Relaxed structures from a DFT study of the coincidence interface of tetragonal MoSi2(110) with O-terminated α-quartz SiO2(0001)

They can include metastable forms and reference structures, such as a clean host or a free molecule. Learned potentials proposed many of the starting structures, and made any amorphous part.

A periodic cell (Mo47O84Si129), relaxed in r2SCAN with the first 48 atoms held:
260
Lattice="13.5521 0 0 6.7438 11.755 0 -0.2335 0.089 22.9267" pbc="T T T"
Si 11.756 2.925 0.214
Si 16.516 5.208 0.899
Si 14.206 8.975 0.927
Si 11.933 5.32 1.021
Si 16.353 10.419 0.982
Si 7.395 2.476 1.091
Si 7.378 5.059 1.14
Si 7.354 10.395 1.106
Si 11.919 10.469 1.121
Si 9.69 6.48 1.168
Si 2.939 2.711 1.313
Mo 14.16 3.919 1.349
Mo 16.52 7.82 1.323
Mo 9.691 11.632 1.282
Mo 9.672 3.852 1.388
Si 14.221 6.475 1.429
Mo 7.372 7.801 1.385
Mo 18.681 11.581 1.367
Mo 14.148 11.671 1.421
Si 5.207 1.284 1.491
Mo 5.17 3.839 1.467
Si 5.196 6.381 1.5
Mo 11.906 7.844 1.46
Si 9.777 9.135 1.509
Si 9.551 1.259 1.564
Si 18.684 9.075 1.608
Si 13.561 1.619 1.752
Si 11.735 5.017 21.032
Si 16.52 6.663 21.277
Si 7.005 3.799 21.391
Si 12.997 10.16 21.355
Si 10.858 0.272 21.491
Si 2.146 1.629 21.512
O 11.549 3.495 21.546
Si 7.978 8.313 21.6
O 2.802 5.294 22.137
O 13.618 8.91 22.173
O 2.365 0.235 22.283
O 7.434 2.557 22.335
O 11.591 6.006 22.309
O 16.378 7.924 22.254
O 6.739 5.064 22.386
O 17.234 10.795 22.498
O 12.468 11.173 22.53
O 11.331 1.356 22.646
O 7.2 9.367 22.616
O 1.94 2.75 22.702
O 8.478 7.139 22.655
Mo 1.802 1.886 3.53
Si 10.808 4.506 3.503
Si 15.311 4.532 3.542
Si 8.553 11.039 3.535
Si 13.071 11.023 3.548
Si 17.551 11.037 3.533
Si 4.031 0.565 3.587
Mo 10.838 1.874 3.632
Si 4.05 3.232 3.611
Si 8.578 3.209 3.557
Si 13.051 3.31 3.574
Si 6.304 4.485 3.573
Mo 8.557 5.832 3.587
Mo 13.076 5.843 3.607
Si 6.314 7.118 3.623
Si 10.823 7.132 3.588
Si 15.355 7.148 3.565
Si 8.515 8.414 3.581
Si 13.06 8.455 3.56
Mo 15.327 9.731 3.649
Si 13.072 0.475 3.713
Si 8.535 0.555 3.651
Mo 6.29 1.896 3.654
Mo 4.039 5.834 3.656
Si 17.533 8.422 3.664
Mo 6.299 9.731 3.659
Mo 10.788 9.747 3.665
Si 5.193 1.252 5.83
Si 9.718 1.265 5.848
Si 2.895 2.553 5.833
Mo 14.205 3.851 5.84
Si 7.448 5.169 5.838
Si 9.666 6.454 5.827
Si 14.181 6.471 5.831
Si 9.683 9.084 5.848
Si 14.201 9.097 5.833
Si 16.43 10.385 5.849
Si 0.672 1.265 5.856
Si 7.439 2.558 5.865
Si 11.94 2.564 5.865
Mo 5.168 3.866 5.871
Mo 9.695 3.865 5.852
Si 2.901 5.175 5.872
Si 11.946 5.172 5.859
Si 5.148 6.465 5.853
Mo 7.417 7.776 5.889
Mo 11.937 7.771 5.867
Mo 16.449 7.775 5.895
Si 5.165 9.088 5.858
Si 7.415 10.374 5.885
Si 11.931 10.386 5.87
Mo 9.649 11.716 5.853
Mo 14.181 11.7 5.872
Mo 18.706 11.69 5.887
Si 4.047 0.588 8.066
Si 8.569 0.613 8.1
Si 13.049 0.623 8.132
Mo 1.776 1.918 8.103
Mo 6.312 1.904 8.103
Mo 10.803 1.932 8.101
Si 4.054 3.227 8.1
Si 8.586 3.215 8.148
Si 6.293 4.508 8.126
Mo 4.031 5.836 8.123
Mo 8.557 5.795 8.134
Mo 13.085 5.81 8.129
Si 6.298 7.101 8.131
Si 10.818 7.108 8.098
Si 15.328 7.15 8.122
Si 8.565 8.409 8.148
Si 13.066 8.43 8.124
Mo 10.804 9.725 8.1
Mo 15.318 9.761 8.127
Si 8.536 11.044 8.11
Si 13.056 11.051 8.139
Si 17.57 11.071 8.134
Si 13.065 3.213 8.173
Si 10.821 4.491 8.188
Si 15.326 4.512 8.17
Si 17.577 8.45 8.151
Mo 6.314 9.729 8.156
Si 5.14 1.272 10.276
Si 14.146 1.286 10.334
Si 2.943 2.472 10.289
Mo 5.153 3.854 10.258
Si 9.727 6.433 10.339
Mo 11.957 7.765 10.316
Mo 9.616 11.679 10.278
Mo 14.127 11.748 10.334
Mo 18.713 11.745 10.294
Si 9.787 1.27 10.385
Si 7.371 2.561 10.379
Mo 14.324 3.831 10.435
Mo 9.733 3.857 10.447
Si 7.461 5.09 10.378
Si 12.064 5.062 10.412
Si 2.967 5.251 10.405
Si 5.124 6.445 10.39
Si 14.206 6.484 10.366
Mo 7.455 7.717 10.372
Mo 16.455 7.861 10.358
Si 9.731 9.041 10.41
Si 14.192 9.145 10.402
Si 11.868 10.378 10.394
Si 16.382 10.467 10.365
Si 5.185 9.07 10.495
Mo 7.353 10.344 10.477
Mo 11.925 2.448 11.43
Si 15.602 3.932 12.528
Si 6.748 0.545 12.567
O 9.986 3.685 12.589
Si 7.581 6.693 12.565
Si 12.315 7.584 12.64
Si 16.624 8.682 12.614
Si 8.968 11.366 12.562
O 3.511 3.245 12.98
O 5.4 1.302 13.136
O 12.511 1.975 13.236
O 8.688 5.867 13.423
O 13.615 6.983 13.418
O 18.045 8.779 13.449
O 7.622 11.774 13.395
O 6.247 6.704 13.528
O 15.631 9.642 13.485
O 9.705 10.264 13.477
O 15.29 4.906 13.792
O 11.349 8.121 13.83
O 7.609 0.224 13.907
Si 9.405 4.452 13.879
Si 4.505 2.387 13.963
Si 13.4 1.019 14.188
Si 5.501 7.889 14.358
Si 14.372 6.041 14.499
Si 10.503 9.326 14.498
Si 15.223 10.774 14.568
O 5.562 3.359 14.699
O 8.244 3.613 14.701
O 10.619 4.848 14.894
O 6.692 8.824 14.948
O 3.519 1.587 14.967
O 12.414 0.127 15.116
O 14.406 1.885 15.139
O 11.574 10.299 15.211
O 16.539 11.412 15.217
O 15.409 6.971 15.33
O 13.239 5.321 15.382
O 9.388 8.637 15.427
O 4.568 7.215 15.485
Si 6.902 3.507 15.62
O 14.242 10.083 15.646
Si 2.248 1.799 15.966
Si 11.758 5.103 16.009
Si 7.892 8.681 16.039
Si 17.867 11.731 16.075
Si 16.724 7.054 16.287
Si 12.768 10.214 16.3
O 6.697 4.85 16.493
O 6.971 2.223 16.614
O 2.423 3.208 16.708
O 11.389 6.444 16.846
O 7.679 7.292 16.793
O 10.863 1.352 16.88
O 2.271 0.556 16.996
O 11.877 3.814 16.974
O 7.823 9.938 17.029
O 3.315 5.68 17.099
O 12.516 8.882 17.145
O 18.112 10.497 17.097
O 16.54 8.343 17.245
O 12.682 11.566 17.16
Si 7.265 5.939 17.539
Si 6.559 1.168 17.774
Si 11.304 2.575 17.835
Si 2.675 4.374 17.787
Si 11.955 7.559 17.872
Si 8.474 11.102 17.925
Si 17.341 9.473 18.094
O 8.616 5.341 18.19
O 14.801 4.788 18.419
O 7.926 0.767 18.556
O 10.001 3.1 18.642
O 6.11 6.313 18.606
O 13.235 6.966 18.646
O 5.403 1.772 18.735
O 12.47 2.039 18.827
O 10.726 8.044 18.816
O 9.703 10.516 18.808
O 7.265 11.639 18.835
O 3.735 3.85 18.872
O 16.25 10.333 18.938
O 4.912 8.724 18.996
Si 9.356 4.436 19.296
Si 14.175 5.905 19.412
Si 15.34 11.499 19.614
Si 13.247 0.938 19.722
Si 4.545 2.743 19.713
Si 5.56 7.394 19.686
Si 10.351 9.336 19.722
O 10.572 5.304 19.938
O 15.389 6.695 20.109
O 8.229 4.047 20.376
O 13.224 5.124 20.442
O 11.719 9.816 20.424
O 14.137 10.84 20.449
O 9.574 0.617 20.586
O 3.449 1.927 20.586
O 5.611 3.504 20.644
O 4.435 6.676 20.573
O 6.865 7.814 20.561
O 18.899 11.816 20.557
O 0.765 1.687 20.669
O 9.248 8.914 20.833

A periodic cell (Mo47O84Si129), relaxed in r2SCAN with the first 48 atoms held:
260
Lattice="13.5521 0 0 6.7438 11.755 0 -0.2335 0.089 22.9267" pbc="T T T"
Si 11.756 2.925 0.214
Si 16.516 5.208 0.899
Si 14.206 8.975 0.927
Si 11.933 5.32 1.021
Si 16.353 10.419 0.982
Si 7.395 2.476 1.091
Si 7.378 5.059 1.14
Si 7.354 10.395 1.106
Si 11.919 10.469 1.121
Si 9.69 6.48 1.168
Si 2.939 2.711 1.313
Mo 14.16 3.919 1.349
Mo 16.52 7.82 1.323
Mo 9.691 11.632 1.282
Mo 9.672 3.852 1.388
Si 14.221 6.475 1.429
Mo 7.372 7.801 1.385
Mo 18.681 11.581 1.367
Mo 14.148 11.671 1.421
Si 5.207 1.284 1.491
Mo 5.17 3.839 1.467
Si 5.196 6.381 1.5
Mo 11.906 7.844 1.46
Si 9.777 9.135 1.509
Si 9.551 1.259 1.564
Si 18.684 9.075 1.608
Si 13.561 1.619 1.752
Si 11.735 5.017 21.032
Si 16.52 6.663 21.277
Si 7.005 3.799 21.391
Si 12.997 10.16 21.355
Si 10.858 0.272 21.491
Si 2.146 1.629 21.512
O 11.549 3.495 21.546
Si 7.978 8.313 21.6
O 2.802 5.294 22.137
O 13.618 8.91 22.173
O 2.365 0.235 22.283
O 7.434 2.557 22.335
O 11.591 6.006 22.309
O 16.378 7.924 22.254
O 6.739 5.064 22.386
O 17.234 10.795 22.498
O 12.468 11.173 22.53
O 11.331 1.356 22.646
O 7.2 9.367 22.616
O 1.94 2.75 22.702
O 8.478 7.139 22.655
Mo 1.801 1.887 3.53
Si 10.808 4.505 3.503
Si 15.31 4.533 3.544
Si 8.555 11.043 3.542
Si 17.55 11.037 3.534
Si 4.032 0.568 3.59
Mo 10.837 1.875 3.634
Si 4.049 3.232 3.61
Si 8.577 3.208 3.56
Si 13.05 3.31 3.575
Si 6.304 4.485 3.571
Mo 8.559 5.83 3.581
Mo 13.074 5.845 3.608
Si 6.313 7.119 3.621
Si 10.823 7.135 3.587
Si 15.354 7.15 3.566
Si 8.516 8.415 3.581
Si 13.06 8.457 3.561
Si 13.071 11.025 3.551
Si 13.071 0.477 3.715
Si 8.534 0.557 3.654
Mo 6.29 1.895 3.657
Mo 4.037 5.833 3.654
Si 17.533 8.424 3.666
Mo 6.297 9.734 3.659
Mo 15.326 9.735 3.65
Mo 10.789 9.75 3.664
Si 5.191 1.255 5.847
Si 2.893 2.551 5.835
Mo 14.203 3.853 5.841
Si 7.447 5.169 5.832
Si 9.665 6.457 5.819
Si 14.179 6.475 5.833
Si 9.681 9.091 5.845
Si 14.203 9.099 5.837
Si 0.671 1.266 5.857
Si 9.719 1.265 5.853
Si 7.433 2.554 5.879
Si 11.941 2.563 5.87
Mo 5.17 3.862 5.868
Mo 9.696 3.862 5.855
Si 2.899 5.178 5.871
Si 11.946 5.174 5.863
Si 5.147 6.469 5.851
Mo 7.422 7.771 5.872
Mo 11.935 7.778 5.867
Mo 16.445 7.778 5.889
Si 5.166 9.086 5.871
Si 7.415 10.374 5.879
Si 11.927 10.393 5.875
Si 16.432 10.386 5.854
Mo 9.654 11.72 5.859
Mo 14.182 11.706 5.881
Mo 18.701 11.698 5.889
Si 4.074 0.618 8.13
Si 8.579 0.607 8.114
Si 13.053 0.606 8.134
Mo 1.763 1.914 8.102
Mo 6.299 1.891 8.143
Mo 10.813 1.927 8.121
Si 4.048 3.223 8.089
Si 8.579 3.215 8.148
Si 6.29 4.522 8.101
Mo 8.556 5.801 8.116
Mo 13.075 5.812 8.131
Mo 4.022 5.854 8.108
Si 6.297 7.119 8.138
Si 10.811 7.117 8.094
Si 15.322 7.155 8.127
Si 8.544 8.409 8.125
Si 13.066 8.438 8.121
Si 17.573 8.447 8.148
Mo 6.298 9.72 8.11
Mo 10.784 9.735 8.103
Mo 15.321 9.76 8.127
Si 8.533 11.047 8.099
Si 13.045 11.06 8.142
Si 13.064 3.211 8.186
Si 10.814 4.491 8.183
Si 15.32 4.523 8.159
Si 17.59 11.064 8.152
Mo 5.134 3.835 10.225
Si 14.148 1.304 10.333
Si 2.921 2.533 10.277
Si 7.441 5.133 10.345
Si 9.709 6.439 10.333
Mo 7.462 7.72 10.344
Mo 11.949 7.777 10.309
Mo 9.615 11.72 10.304
Mo 18.723 11.747 10.303
Si 9.785 1.268 10.401
Si 7.384 2.573 10.375
Mo 9.712 3.859 10.433
Si 12.04 5.092 10.402
Si 2.977 5.261 10.4
Si 5.124 6.452 10.41
Si 14.203 6.501 10.379
Mo 16.441 7.86 10.356
Si 9.711 9.036 10.373
Si 5.212 9.122 10.4
Si 14.196 9.133 10.394
Si 7.34 10.326 10.376
Si 11.869 10.37 10.37
Si 16.418 10.452 10.366
Mo 14.158 11.716 10.357
Mo 14.303 3.859 10.451
Mo 5.088 1.282 10.781
Mo 11.933 2.49 11.427
Si 8.878 11.319 12.524
Si 6.838 0.482 12.603
O 10.005 3.704 12.58
Si 15.521 3.935 12.579
Si 7.589 6.782 12.57
Si 12.255 7.6 12.639
Si 16.633 8.709 12.601
O 5.385 1.328 13.003
O 3.388 3.24 13.116
O 12.477 1.955 13.234
O 7.536 11.73 13.345
O 8.666 5.87 13.391
O 18.059 8.837 13.43
O 6.258 6.757 13.544
O 13.553 7.05 13.456
O 15.627 9.655 13.492
O 9.643 10.253 13.455
O 15.227 4.97 13.792
O 11.235 8.089 13.807
Si 9.396 4.47 13.86
O 7.544 0.206 14.024
Si 4.481 2.38 13.959
Si 13.383 1.008 14.176
Si 5.489 7.935 14.356
Si 14.322 6.098 14.517
Si 10.465 9.337 14.485
Si 15.222 10.744 14.615
O 5.589 3.31 14.661
O 8.249 3.613 14.692
O 10.599 4.871 14.885
O 3.588 1.513 14.995
O 6.664 8.872 14.983
O 0.907 1.861 15.064
O 11.606 10.285 15.13
O 12.418 0.148 15.156
O 16.537 11.41 15.23
O 15.369 7.015 15.35
O 13.207 5.356 15.404
O 4.531 7.247 15.456
O 9.369 8.727 15.484
Si 6.911 3.476 15.608
O 14.255 10.034 15.692
Si 2.269 1.727 15.942
Si 11.726 5.102 16.014
Si 7.861 8.669 16.067
Si 17.864 11.718 16.099
Si 16.706 7.039 16.277
Si 12.75 10.191 16.279
O 6.67 4.791 16.513
O 6.976 2.181 16.588
O 2.421 3.109 16.744
O 7.677 7.214 16.692
O 2.231 0.434 16.907
O 10.845 1.32 16.927
O 11.856 3.785 16.942
O 11.34 6.414 16.885
O 3.299 5.613 17.003
O 12.444 8.864 17.112
O 18.1 10.459 17.089
O 12.657 11.544 17.14
O 7.753 9.829 17.167
O 16.55 8.284 17.298
Si 7.25 5.913 17.518
Si 6.546 1.143 17.758
Si 11.292 2.571 17.843
Si 2.672 4.337 17.761
Si 11.932 7.544 17.879
Si 8.448 11.058 17.938
Si 17.338 9.45 18.109
O 8.599 5.342 18.195
O 14.809 4.787 18.398
O 7.91 0.743 18.544
O 9.99 3.108 18.641
O 6.102 6.34 18.575
O 13.242 6.969 18.621
O 5.393 1.764 18.714
O 12.466 2.062 18.839
O 10.723 8.034 18.843
O 9.703 10.518 18.816
O 7.272 11.678 18.833
O 3.744 3.857 18.857
O 16.243 10.322 18.934
O 4.918 8.74 19.027
Si 9.35 4.444 19.299
Si 14.178 5.904 19.394
Si 15.338 11.491 19.61
Si 13.244 0.958 19.729
Si 4.545 2.742 19.7
Si 5.563 7.395 19.688
Si 10.35 9.338 19.731
O 10.569 5.307 19.94
O 15.389 6.687 20.106
O 8.232 4.052 20.383
O 13.217 5.127 20.42
O 11.721 9.821 20.422
O 14.139 10.837 20.453
O 9.576 0.612 20.577
O 3.443 1.932 20.575
O 5.619 3.496 20.63
O 4.436 6.67 20.568
O 6.873 7.798 20.56
O 18.9 11.822 20.555
O 0.759 1.699 20.681
O 9.247 8.925 20.843

A periodic cell (Mo47O84Si129), relaxed in r2SCAN with the first 48 atoms held:
260
Lattice="13.5521 0 0 6.7438 11.755 0 -0.2335 0.089 22.9267" pbc="T T T"
Si 11.756 2.925 0.214
Si 16.516 5.208 0.899
Si 14.206 8.975 0.927
Si 11.933 5.32 1.021
Si 16.353 10.419 0.982
Si 7.395 2.476 1.091
Si 7.378 5.059 1.14
Si 7.354 10.395 1.106
Si 11.919 10.469 1.121
Si 9.69 6.48 1.168
Si 2.939 2.711 1.313
Mo 14.16 3.919 1.349
Mo 16.52 7.82 1.323
Mo 9.691 11.632 1.282
Mo 9.672 3.852 1.388
Si 14.221 6.475 1.429
Mo 7.372 7.801 1.385
Mo 18.681 11.581 1.367
Mo 14.148 11.671 1.421
Si 5.207 1.284 1.491
Mo 5.17 3.839 1.467
Si 5.196 6.381 1.5
Mo 11.906 7.844 1.46
Si 9.777 9.135 1.509
Si 9.551 1.259 1.564
Si 18.684 9.075 1.608
Si 13.561 1.619 1.752
Si 11.735 5.017 21.032
Si 16.52 6.663 21.277
Si 7.005 3.799 21.391
Si 12.997 10.16 21.355
Si 10.858 0.272 21.491
Si 2.146 1.629 21.512
O 11.549 3.495 21.546
Si 7.978 8.313 21.6
O 2.802 5.294 22.137
O 13.618 8.91 22.173
O 2.365 0.235 22.283
O 7.434 2.557 22.335
O 11.591 6.006 22.309
O 16.378 7.924 22.254
O 6.739 5.064 22.386
O 17.234 10.795 22.498
O 12.468 11.173 22.53
O 11.331 1.356 22.646
O 7.2 9.367 22.616
O 1.94 2.75 22.702
O 8.478 7.139 22.655
Mo 1.804 1.888 3.532
Si 10.809 4.507 3.504
Si 15.312 4.533 3.544
Si 8.554 11.04 3.536
Si 17.552 11.038 3.534
Si 4.033 0.567 3.589
Mo 10.838 1.877 3.636
Si 4.052 3.234 3.614
Si 8.579 3.21 3.559
Si 13.053 3.312 3.575
Si 6.306 4.487 3.575
Mo 8.561 5.83 3.589
Mo 13.076 5.846 3.611
Si 6.316 7.119 3.627
Si 10.824 7.134 3.589
Si 15.356 7.15 3.567
Si 8.518 8.414 3.582
Si 13.061 8.457 3.561
Si 13.072 11.025 3.553
Si 13.074 0.477 3.714
Si 8.535 0.557 3.654
Mo 6.291 1.898 3.656
Mo 4.04 5.835 3.659
Si 17.534 8.424 3.666
Mo 6.299 9.733 3.659
Mo 10.79 9.748 3.667
Mo 15.328 9.733 3.652
Si 5.195 1.255 5.833
Si 2.898 2.556 5.837
Mo 14.207 3.856 5.846
Si 7.449 5.172 5.843
Si 9.665 6.461 5.833
Si 14.183 6.474 5.831
Si 14.202 9.102 5.84
Si 0.675 1.267 5.855
Si 9.721 1.265 5.852
Si 7.441 2.561 5.871
Si 11.945 2.565 5.869
Mo 5.172 3.868 5.878
Mo 9.699 3.867 5.865
Si 2.905 5.179 5.879
Si 11.948 5.176 5.862
Si 5.15 6.468 5.859
Mo 7.427 7.771 5.883
Mo 11.937 7.777 5.875
Mo 16.448 7.776 5.896
Si 5.168 9.086 5.868
Si 9.684 9.089 5.856
Si 7.421 10.372 5.878
Si 11.926 10.388 5.882
Si 16.432 10.387 5.853
Mo 9.656 11.717 5.855
Mo 14.182 11.706 5.877
Mo 18.706 11.699 5.885
Si 4.043 0.594 8.072
Si 8.575 0.614 8.112
Si 13.063 0.606 8.121
Mo 1.779 1.916 8.103
Mo 6.316 1.909 8.112
Mo 10.82 1.921 8.122
Si 4.058 3.233 8.108
Si 6.299 4.514 8.145
Mo 4.036 5.844 8.14
Mo 13.084 5.811 8.137
Si 6.311 7.131 8.119
Si 10.814 7.128 8.099
Si 15.323 7.156 8.124
Si 13.065 8.436 8.13
Si 17.573 8.455 8.148
Mo 6.289 9.722 8.095
Mo 10.786 9.732 8.125
Mo 15.315 9.767 8.129
Si 8.536 11.034 8.116
Si 13.048 11.053 8.136
Si 17.592 11.061 8.146
Si 8.591 3.219 8.158
Si 13.07 3.204 8.177
Si 10.827 4.489 8.188
Si 15.327 4.514 8.171
Mo 8.554 5.804 8.151
Si 8.586 8.44 8.175
Si 0.62 1.253 10.323
Si 5.134 1.282 10.273
Si 2.942 2.482 10.281
Mo 5.149 3.873 10.272
Si 9.762 6.449 10.328
Mo 11.939 7.772 10.347
Mo 16.44 7.864 10.346
Si 7.375 10.355 10.343
Mo 9.616 11.688 10.292
Mo 14.112 11.738 10.335
Mo 18.739 11.728 10.29
Si 9.802 1.272 10.392
Si 7.377 2.569 10.389
Mo 14.304 3.819 10.442
Mo 9.746 3.854 10.445
Si 7.484 5.116 10.42
Si 12.048 5.072 10.412
Si 2.962 5.27 10.425
Si 5.119 6.495 10.396
Si 14.216 6.485 10.364
Mo 7.516 7.78 10.355
Si 5.214 9.132 10.387
Si 14.197 9.145 10.4
Si 11.86 10.374 10.371
Si 16.397 10.469 10.366
Mo 9.639 9.07 11.047
Mo 12 2.472 11.408
Si 15.618 3.91 12.518
Si 7.656 6.721 12.542
Si 8.96 11.311 12.546
Si 6.767 0.553 12.567
O 10.022 3.693 12.591
Si 16.648 8.699 12.582
Si 12.335 7.502 12.65
O 3.52 3.208 12.967
O 9.694 9.882 13.146
O 5.418 1.283 13.16
O 12.563 1.827 13.177
O 8.739 5.889 13.429
O 13.663 6.916 13.384
O 18.076 8.791 13.407
O 6.304 6.738 13.487
O 15.661 9.65 13.472
O 7.648 11.582 13.478
O 15.308 4.846 13.814
O 7.668 0.259 13.889
Si 9.424 4.455 13.875
O 11.392 7.952 13.912
Si 4.516 2.376 13.966
Si 13.426 0.911 14.187
Si 5.512 7.887 14.32
Si 10.493 9.194 14.416
Si 14.393 5.996 14.5
Si 15.22 10.768 14.553
O 5.566 3.368 14.686
O 8.246 3.622 14.682
O 10.629 4.823 14.909
O 3.544 1.588 14.994
O 6.661 8.833 14.97
O 12.404 0.082 15.131
O 0.875 1.816 15.102
O 11.494 10.293 15.056
O 15.416 6.942 15.327
O 16.515 11.363 15.28
O 13.245 5.305 15.385
O 4.568 7.178 15.416
O 9.345 8.666 15.388
Si 6.908 3.511 15.605
O 14.159 10.067 15.55
Si 2.249 1.78 15.964
Si 11.767 5.086 16.019
Si 7.866 8.681 16.044
Si 17.862 11.706 16.1
Si 12.681 10.227 16.187
Si 16.748 7.022 16.258
O 6.702 4.849 16.485
O 6.974 2.225 16.601
O 2.37 3.194 16.71
O 7.69 7.284 16.787
O 10.866 1.34 16.882
O 11.392 6.422 16.86
O 2.276 0.539 16.995
O 11.893 3.797 16.984
O 12.403 8.905 17.046
O 7.821 9.925 17.048
O 12.615 11.59 17.038
O 3.348 5.644 17.065
O 18.128 10.489 17.133
O 16.58 8.312 17.219
Si 7.269 5.932 17.536
Si 6.534 1.145 17.728
Si 11.304 2.564 17.841
Si 2.67 4.366 17.773
Si 11.949 7.577 17.844
Si 8.476 11.095 17.934
Si 17.344 9.446 18.097
O 8.617 5.335 18.189
O 14.807 4.832 18.396
O 7.892 0.693 18.504
O 9.997 3.094 18.639
O 6.112 6.309 18.601
O 13.268 7.038 18.602
O 5.395 1.745 18.715
O 12.464 2.027 18.838
O 10.736 8.042 18.818
O 9.709 10.512 18.811
O 7.27 11.637 18.842
O 3.724 3.825 18.856
O 16.228 10.287 18.927
O 4.909 8.709 19.013
Si 9.355 4.431 19.297
Si 14.173 5.949 19.385
Si 15.334 11.472 19.593
Si 13.249 0.932 19.73
Si 4.548 2.727 19.7
Si 5.563 7.379 19.693
Si 10.355 9.331 19.723
O 10.563 5.299 19.944
O 15.388 6.712 20.11
O 8.229 4.043 20.376
O 13.203 5.163 20.397
O 11.722 9.816 20.422
O 14.139 10.839 20.455
O 9.585 0.595 20.55
O 3.453 1.92 20.586
O 5.62 3.492 20.624
O 4.437 6.658 20.575
O 6.868 7.804 20.563
O 18.909 11.808 20.571
O 0.767 1.692 20.668
O 9.249 8.91 20.831
